Relaxed structures: Cmcm ZrSi2(021) on Pm-3m CsAu(110)

5 cells of ZrSi2(021) on 6 of CsAu(110), with [11-2] along [001]; the film is strained by +0.1% and −1.2% in the plane and +0.4% along its normal. The learned potential PET-MAD placed the film on the substrate, for up to three pairs of terminations. DFT then relaxed up to 6 Å on each side of the interface, with the rest of the substrate held and the rest of the film rigid, and the same atoms of each slab alone.

The interface (48 Au, 48 Cs, 80 Si and 40 Zr atoms), relaxed in r2SCAN+rVV10:
216
Lattice="-8.4195 0 0 -4.2097 -17.8605 0 0 0 50.4" pbc="T T F"
Cs -8.417 -14.883 7.397
Cs -4.208 -14.883 7.397
Cs -8.417 -8.929 7.397
Cs -4.208 -8.929 7.397
Cs -8.417 -2.975 7.397
Cs -4.208 -2.975 7.397
Au -10.528 -11.906 7.579
Au -6.318 -11.906 7.579
Au -6.318 -5.952 7.579
Au -2.108 -5.952 7.579
Au -6.318 0.001 7.579
Au -2.108 0.001 7.579
Au -10.528 -14.882 10.355
Au -6.319 -14.882 10.355
Au -6.319 -8.928 10.355
Au -2.109 -8.928 10.355
Au -6.319 -2.975 10.355
Au -2.109 -2.975 10.355
Cs -8.42 -11.906 10.451
Cs -4.211 -11.906 10.451
Cs -8.42 -5.952 10.451
Cs -4.211 -5.952 10.451
Cs -4.211 0.001 10.451
Cs -0.001 0.001 10.451
Cs -8.419 -14.884 13.373
Cs -4.21 -14.884 13.373
Au -10.524 -11.907 13.373
Au -6.315 -11.907 13.373
Cs -8.419 -8.93 13.373
Cs -4.21 -8.93 13.373
Au -6.315 -5.954 13.373
Au -2.105 -5.954 13.373
Cs -8.419 -2.977 13.373
Cs -4.21 -2.977 13.373
Au -6.315 0 13.373
Au -2.105 0 13.373
Au -10.524 -14.884 16.349
Au -6.315 -14.884 16.349
Cs -8.419 -11.907 16.349
Cs -4.21 -11.907 16.349
Au -6.315 -8.93 16.349
Au -2.105 -8.93 16.349
Cs -8.419 -5.954 16.349
Cs -4.21 -5.954 16.349
Au -6.315 -2.977 16.349
Au -2.105 -2.977 16.349
Cs -4.21 0 16.349
Cs 0 0 16.349
Cs -8.419 -14.884 19.326
Cs -4.21 -14.884 19.326
Au -10.524 -11.907 19.326
Au -6.315 -11.907 19.326
Cs -8.419 -8.93 19.326
Cs -4.21 -8.93 19.326
Au -6.315 -5.954 19.326
Au -2.105 -5.954 19.326
Cs -8.419 -2.977 19.326
Cs -4.21 -2.977 19.326
Au -6.315 0 19.326
Au -2.105 0 19.326
Au -10.524 -14.884 22.303
Au -6.315 -14.884 22.303
Cs -8.419 -11.907 22.303
Cs -4.21 -11.907 22.303
Au -6.315 -8.93 22.303
Au -2.105 -8.93 22.303
Cs -8.419 -5.954 22.303
Cs -4.21 -5.954 22.303
Au -6.315 -2.977 22.303
Au -2.105 -2.977 22.303
Cs -4.21 0 22.303
Cs 0 0 22.303
Cs -8.392 -14.947 25.123
Au -10.365 -11.947 25.099
Cs -4.246 -8.913 25.061
Au -6.529 -5.966 25.103
Au -6.211 -11.911 25.156
Au -6.316 -0.019 25.248
Au -2.099 -6.037 25.258
Cs -8.469 -2.989 25.282
Au -2.116 -0.016 25.262
Cs -4.169 -14.859 25.471
Cs -4.249 -2.993 25.494
Cs -8.352 -9.031 25.603
Cs -4.702 -6.262 27.905
Cs -3.561 -11.235 28.002
Cs -7.956 -12.554 28.104
Cs -8.401 -0.25 28.226
Cs -8.469 -17.526 28.263
Cs -8.703 -5.892 28.363
Au -10.857 -14.817 29.245
Au -5.152 -14.376 29.258
Au -6.344 -8.967 29.407
Au -3.152 -3.352 29.353
Au -5.994 -2.963 29.387
Au -9.111 -9.651 29.869
Si -4.201 -8.873 30.677
Si -5.888 -16.101 30.768
Si -5.018 -12.412 30.788
Si -3.28 -5.334 30.786
Si -2.379 -1.585 30.771
Si -9.441 -15.193 31.216
Si -6.942 -4.442 31.206
Si -6.132 -0.948 31.211
Si -8.645 -11.62 31.347
Si -7.791 -8.036 31.304
Zr -3.661 -14.631 31.946
Zr -2.831 -11.039 31.92
Zr -2 -7.492 31.916
Zr -1.126 -3.867 31.916
Zr -0.272 -0.326 31.997
Zr -7.923 -17.421 32.128
Zr -7.079 -13.839 32.077
Zr -6.251 -10.292 32.118
Zr -5.416 -6.67 32.085
Zr -4.541 -3.102 32.12
Si -10.584 -16.812 32.721
Si -9.797 -13.269 32.731
Si -8.111 -6.072 32.728
Si -8.919 -9.668 32.832
Si -7.211 -2.529 32.752
Si -5.609 -16.053 33.113
Si -4.759 -12.5 33.121
Si -3.96 -8.909 33.06
Si -3.066 -5.326 33.118
Si -2.223 -1.76 33.126
Si -7.712 -15.574 34.087
Si -6.873 -12.016 34.09
Si -6.038 -8.432 34.077
Si -5.189 -4.866 34.081
Si -4.343 -1.287 34.093
Si -11.034 -14.855 34.478
Si -10.209 -11.272 34.491
Si -9.348 -7.685 34.474
Si -8.504 -4.123 34.477
Si -7.661 -0.556 34.51
Zr -6.112 -17.821 35.148
Zr -5.266 -14.251 35.134
Zr -4.43 -10.673 35.13
Zr -3.583 -7.111 35.12
Zr -2.732 -3.538 35.139
Zr -9.572 -17.041 35.43
Zr -8.74 -13.464 35.422
Zr -7.893 -9.899 35.441
Zr -7.05 -6.325 35.423
Zr -6.203 -2.757 35.424
Si -12.233 -16.453 36.106
Si -11.391 -12.881 36.106
Si -10.549 -9.309 36.106
Si -9.707 -5.737 36.106
Si -8.865 -2.165 36.106
Si -7.141 -15.702 36.446
Si -6.299 -12.13 36.446
Si -5.457 -8.558 36.446
Si -4.615 -4.986 36.446
Si -3.773 -1.414 36.446
Si -9.274 -15.236 37.407
Si -8.432 -11.664 37.407
Si -7.59 -8.091 37.407
Si -6.748 -4.519 37.407
Si -5.906 -0.947 37.407
Si -4.181 -14.487 37.749
Si -3.339 -10.915 37.749
Si -2.497 -7.342 37.749
Si -1.655 -3.77 37.749
Si -0.813 -0.198 37.749
Zr -7.667 -17.469 38.418
Zr -6.825 -13.897 38.418
Zr -5.983 -10.325 38.418
Zr -5.141 -6.753 38.418
Zr -4.299 -3.181 38.418
Zr -11.162 -16.691 38.687
Zr -10.32 -13.118 38.687
Zr -9.479 -9.546 38.687
Zr -8.637 -5.974 38.687
Zr -7.795 -2.402 38.687
Si -5.374 -16.102 39.352
Si -4.532 -12.53 39.352
Si -3.69 -8.958 39.352
Si -2.848 -5.386 39.352
Si -2.006 -1.813 39.352
Si -8.669 -15.363 39.78
Si -7.827 -11.791 39.78
Si -6.985 -8.219 39.78
Si -6.143 -4.647 39.78
Si -5.301 -1.075 39.78
Si -10.824 -14.89 40.702
Si -9.982 -11.318 40.702
Si -9.14 -7.746 40.702
Si -8.298 -4.174 40.702
Si -7.456 -0.602 40.702
Si -6.659 -17.696 41.084
Si -5.817 -14.124 41.084
Si -4.975 -10.552 41.084
Si -4.133 -6.979 41.084
Si -3.292 -3.407 41.084
Zr -9.324 -17.102 41.794
Zr -8.482 -13.53 41.794
Zr -7.64 -9.958 41.794
Zr -6.798 -6.386 41.794
Zr -5.956 -2.814 41.794
Zr -4.345 -16.333 41.955
Zr -3.503 -12.761 41.955
Zr -2.661 -9.189 41.955
Zr -1.819 -5.617 41.955
Zr -0.977 -2.045 41.955
Si -6.91 -15.754 42.558
Si -6.068 -12.182 42.558
Si -5.226 -8.61 42.558
Si -4.384 -5.037 42.558
Si -3.542 -1.465 42.558
Si -10.632 -14.931 43.03
Si -9.79 -11.359 43.03
Si -8.948 -7.787 43.03
Si -8.106 -4.215 43.03
Si -7.264 -0.643 43.03

The strained slab of Cmcm ZrSi2(021) alone (80 Si and 40 Zr atoms), relaxed in r2SCAN+rVV10:
120
Lattice="-8.4195 0 0 -4.2097 -17.8605 0 0 0 25.6" pbc="T T F"
Si -5.801 -16.025 6.691
Si -4.96 -12.453 6.691
Si -4.117 -8.88 6.691
Si -3.276 -5.308 6.691
Si -2.434 -1.736 6.691
Si -9.505 -15.218 7.119
Si -8.663 -11.646 7.119
Si -7.821 -8.074 7.119
Si -6.979 -4.502 7.119
Si -6.137 -0.93 7.12
Zr -3.659 -14.641 7.782
Zr -2.817 -11.069 7.782
Zr -1.975 -7.497 7.782
Zr -1.133 -3.925 7.782
Zr -0.291 -0.352 7.782
Zr -7.904 -17.419 7.954
Zr -7.062 -13.847 7.954
Zr -6.22 -10.274 7.954
Zr -5.378 -6.702 7.954
Zr -4.536 -3.13 7.954
Si -10.59 -16.84 8.618
Si -9.748 -13.268 8.618
Si -8.906 -9.696 8.618
Si -8.064 -6.124 8.618
Si -7.222 -2.552 8.618
Si -5.62 -16.065 9.009
Si -4.779 -12.493 9.009
Si -3.937 -8.921 9.009
Si -3.095 -5.349 9.009
Si -2.253 -1.777 9.009
Si -7.743 -15.59 9.945
Si -6.901 -12.018 9.945
Si -6.059 -8.445 9.945
Si -5.217 -4.873 9.945
Si -4.375 -1.301 9.945
Si -11.016 -14.867 10.357
Si -10.174 -11.295 10.357
Si -9.332 -7.722 10.357
Si -8.49 -4.15 10.357
Si -7.648 -0.578 10.357
Zr -6.085 -17.845 11.017
Zr -5.243 -14.272 11.017
Zr -4.401 -10.7 11.017
Zr -3.559 -7.128 11.017
Zr -2.717 -3.556 11.017
Zr -9.57 -17.059 11.313
Zr -8.728 -13.487 11.313
Zr -7.886 -9.915 11.313
Zr -7.044 -6.343 11.313
Zr -6.202 -2.771 11.313
Si -12.216 -16.473 11.982
Si -11.374 -12.901 11.982
Si -10.532 -9.329 11.982
Si -9.69 -5.757 11.982
Si -8.848 -2.185 11.982
Si -7.124 -15.722 12.322
Si -6.282 -12.15 12.322
Si -5.44 -8.578 12.322
Si -4.598 -5.006 12.322
Si -3.756 -1.434 12.322
Si -9.257 -15.256 13.283
Si -8.415 -11.684 13.283
Si -7.573 -8.112 13.283
Si -6.731 -4.539 13.283
Si -5.889 -0.967 13.283
Si -4.164 -14.507 13.624
Si -3.322 -10.935 13.624
Si -2.48 -7.363 13.624
Si -1.638 -3.791 13.624
Si -0.796 -0.218 13.624
Zr -7.651 -17.489 14.294
Zr -6.809 -13.917 14.294
Zr -5.967 -10.345 14.294
Zr -5.125 -6.773 14.294
Zr -4.283 -3.201 14.294
Zr -11.146 -16.711 14.563
Zr -10.304 -13.139 14.563
Zr -9.462 -9.567 14.563
Zr -8.62 -5.995 14.563
Zr -7.778 -2.422 14.563
Si -5.357 -16.122 15.228
Si -4.515 -12.55 15.228
Si -3.673 -8.978 15.228
Si -2.832 -5.406 15.228
Si -1.99 -1.833 15.228
Si -8.652 -15.383 15.655
Si -7.81 -11.811 15.655
Si -6.968 -8.239 15.655
Si -6.126 -4.667 15.655
Si -5.284 -1.095 15.655
Si -10.807 -14.91 16.578
Si -9.965 -11.338 16.578
Si -9.123 -7.766 16.578
Si -8.281 -4.194 16.578
Si -7.439 -0.622 16.578
Si -6.643 -17.716 16.959
Si -5.801 -14.144 16.959
Si -4.959 -10.572 16.959
Si -4.117 -6.999 16.959
Si -3.275 -3.427 16.959
Zr -9.307 -17.122 17.669
Zr -8.465 -13.55 17.669
Zr -7.623 -9.978 17.669
Zr -6.782 -6.406 17.669
Zr -5.94 -2.834 17.669
Zr -4.328 -16.353 17.831
Zr -3.486 -12.781 17.831
Zr -2.644 -9.209 17.831
Zr -1.802 -5.637 17.831
Zr -0.961 -2.065 17.831
Si -6.893 -15.774 18.433
Si -6.051 -12.202 18.433
Si -5.209 -8.63 18.433
Si -4.367 -5.058 18.433
Si -3.525 -1.485 18.433
Si -10.615 -14.951 18.905
Si -9.773 -11.379 18.905
Si -8.931 -7.807 18.905
Si -8.089 -4.235 18.905
Si -7.247 -0.663 18.905
